Relaxed structures: R3c ZnSnO3(11-20) on P42/mnm MgH2(100)

1 cell of ZnSnO3(11-20) on 3 of MgH2(100), with [1-10-1] along [01-1]; the film is strained by −1.8% and −4.2% in the plane and +2.6% along its normal. The learned potential PET-MAD placed the film on the substrate, for up to three pairs of terminations. DFT then relaxed up to 6 Å on each side of the interface, with the rest of the substrate held and the rest of the film rigid, and the same atoms of each slab alone.

The interface (54 H, 27 Mg, 42 O, 14 Sn and 14 Zn atoms), relaxed in r2SCAN+rVV10:
151
Lattice="2.9877 4.4675 0 -5.9754 4.4675 0 0 0 51.84" pbc="T T F"
H -4.485 5.125 6.705
H -1.498 5.125 6.705
H 1.49 5.125 6.705
Mg -0.003 0.104 7.671
Mg -2.99 4.572 7.671
Mg -0.003 4.572 7.671
H -4.484 3.487 8.505
H -1.496 3.487 8.505
H 1.492 3.488 8.505
H 0.001 1.291 9.133
H -2.987 5.758 9.133
H 0 5.758 9.133
Mg -1.492 2.234 9.944
Mg -4.48 6.702 9.944
Mg -1.492 6.702 9.944
H -2.986 3.107 10.813
H 0.002 3.107 10.813
H -2.986 7.575 10.813
H -4.481 5.345 11.314
H -1.493 5.345 11.314
H 1.495 5.345 11.314
Mg 0 0 12.164
Mg -2.988 4.468 12.164
Mg 0 4.468 12.164
H -4.481 3.595 13.037
H -1.494 3.595 13.037
H 1.494 3.596 13.037
H 0 1.362 13.526
H -2.988 5.829 13.526
H 0 5.829 13.526
Mg -1.494 2.234 14.398
Mg 1.494 2.234 14.398
Mg -1.494 6.701 14.398
H -2.988 3.106 15.27
H 0 3.106 15.27
H -2.988 7.573 15.27
H -4.482 5.34 15.76
H -1.494 5.34 15.76
H 1.494 5.34 15.76
Mg 0 0 16.632
Mg -2.988 4.468 16.632
Mg 0 4.468 16.632
H -4.481 3.595 17.504
H -1.494 3.595 17.504
H 1.494 3.596 17.504
H 0 1.362 17.994
H -2.988 5.829 17.994
H 0 5.829 17.994
Mg -1.494 2.234 18.866
Mg 1.494 2.234 18.866
Mg -1.494 6.701 18.866
H -2.988 3.106 19.738
H 0 3.106 19.738
H -2.988 7.573 19.738
H -4.482 5.34 20.227
H -1.494 5.34 20.227
H 1.494 5.34 20.227
Mg 0 0.001 21.096
Mg -2.987 4.471 21.095
Mg -0.001 4.471 21.093
H -4.479 3.605 21.972
H -1.494 3.602 21.975
H 1.488 3.608 21.974
H -0.002 1.379 22.431
H -0.001 5.833 22.439
H -2.99 5.857 22.41
Mg -1.494 2.229 23.317
Mg -4.476 6.699 23.311
Mg -1.506 6.709 23.321
H -2.985 3.046 24.218
H 0.005 3.054 24.243
H -3.001 7.554 24.214
H -4.474 5.283 24.59
H -1.544 5.264 24.561
H 1.522 5.263 24.619
Mg -0.018 4.544 25.438
Mg 0.028 0.047 25.549
Mg -3.023 4.48 25.509
H -4.504 3.39 26.341
H 1.575 3.394 26.481
H -1.527 3.554 26.455
O -0.026 5.557 27.066
O 0.13 1.106 27.155
O -3.044 5.518 27.213
Sn 1.504 2.341 27.999
Zn -4.489 3.792 27.968
Zn -1.493 1.612 28.089
Sn -1.441 4.657 28.137
O -0.114 3.25 28.854
O -2.811 3.284 28.902
O -3.019 7.751 29.081
O -4.493 5.513 29.648
O -1.327 5.527 29.94
O 1.39 5.498 29.989
Sn 0.047 0.148 30.735
Zn 0.036 3.865 30.738
Sn -2.944 2.392 30.751
Zn -3.007 6.119 30.772
O -1.568 7.769 31.522
O 1.699 3.258 31.596
O -1.497 3.296 31.816
O -0.006 5.53 32.378
O 0.19 1.038 32.577
O -3.069 5.515 32.664
Sn 1.538 2.388 33.435
Zn -4.46 3.884 33.42
Sn -1.448 4.619 33.445
Zn -1.473 1.648 33.461
O -0.083 3.281 34.224
O -2.8 3.272 34.299
O -2.996 7.773 34.507
O -4.494 5.534 35.07
O -1.304 5.506 35.279
O 1.413 5.515 35.366
Sn 0.046 0.151 36.146
Sn -2.943 2.388 36.136
Zn 0.022 3.885 36.121
Zn -2.967 6.115 36.162
O -1.577 7.749 36.925
O 1.682 3.272 37.001
O -1.503 3.306 37.208
O -0.013 5.534 37.771
O 0.19 1.038 37.98
O -3.069 5.515 38.067
Sn 1.538 2.388 38.838
Zn -4.46 3.884 38.823
Sn -1.448 4.619 38.848
Zn -1.473 1.648 38.864
O -0.083 3.281 39.626
O -2.8 3.272 39.702
O -2.996 7.773 39.909
O -4.45 5.548 40.467
O -1.336 5.519 40.718
O 1.388 5.525 40.773
Sn 0.064 0.171 41.505
Zn -0.009 3.903 41.485
Sn -2.981 2.357 41.568
Zn -2.989 6.147 41.666
O 1.656 3.304 42.292
O -1.541 7.826 42.316
O -1.56 3.357 42.498
O 0.286 1.067 43.303
O -0.047 5.443 43.423
O -2.888 5.975 43.721
Sn 1.353 2.559 44.15
Sn -1.665 4.388 44.229
Zn -4.816 3.657 44.355
Zn -1.4 1.234 44.489
O -0.43 2.916 45.047
O -3.145 3.523 45.162
O 2.35 3.927 45.151

The strained slab of R3c ZnSnO3(11-20) alone (42 O, 14 Sn and 14 Zn atoms), relaxed in r2SCAN+rVV10:
70
Lattice="2.9877 4.4675 0 -5.9754 4.4675 0 0 0 32" pbc="T T F"
O -0.163 1.328 6.969
O -0.631 6.163 6.995
O -3.419 5.157 7.109
Zn -4.367 3.46 7.662
Zn -1.828 1.421 7.795
Sn 1.323 2.162 7.91
Sn -1.633 4.802 7.999
O 0.108 3.756 8.416
O -3.038 7.688 8.702
O -2.698 3.31 8.854
O -4.569 5.613 9.647
O -1.336 5.553 9.85
O 1.438 5.591 9.832
Zn 0.003 3.908 10.469
Sn 0.002 0.128 10.579
Sn -2.925 2.407 10.648
Zn -3.005 6.132 10.665
O 1.649 3.284 11.424
O -1.597 7.773 11.364
O -1.46 3.333 11.663
O -0.015 5.57 12.262
O 0.184 1.044 12.436
O -3.075 5.521 12.523
Zn -1.479 1.653 13.32
Sn 1.532 2.394 13.294
Zn -4.466 3.89 13.279
Sn -1.454 4.624 13.304
O -0.089 3.287 14.082
O -2.806 3.278 14.158
O -3.002 7.779 14.365
O -4.5 5.54 14.928
O -1.31 5.511 15.137
O 1.407 5.521 15.224
Sn 0.04 0.157 16.005
Sn -2.949 2.394 15.995
Zn 0.016 3.89 15.98
Zn -2.973 6.121 16.021
O -1.583 7.755 16.784
O 1.676 3.278 16.859
O -1.509 3.311 17.067
O -0.019 5.54 17.63
O 0.184 1.044 17.839
O -3.075 5.521 17.926
Zn -1.479 1.653 18.723
Sn 1.532 2.394 18.697
Zn -4.466 3.89 18.681
Sn -1.454 4.624 18.706
O -0.089 3.287 19.485
O -2.806 3.278 19.561
O -3.002 7.779 19.768
O -4.456 5.554 20.326
O -1.342 5.524 20.577
O 1.382 5.531 20.632
Zn -0.015 3.909 21.343
Sn 0.058 0.177 21.363
Sn -2.987 2.363 21.426
Zn -2.995 6.153 21.524
O 1.65 3.309 22.151
O -1.547 7.832 22.175
O -1.566 3.363 22.357
O 0.28 1.072 23.162
O -0.053 5.449 23.282
O -2.894 5.981 23.579
Sn 1.347 2.564 24.009
Sn -1.671 4.394 24.088
Zn -4.822 3.662 24.214
Zn -1.406 1.24 24.348
O -0.436 2.921 24.906
O -3.151 3.529 25.021
O 2.344 3.933 25.009
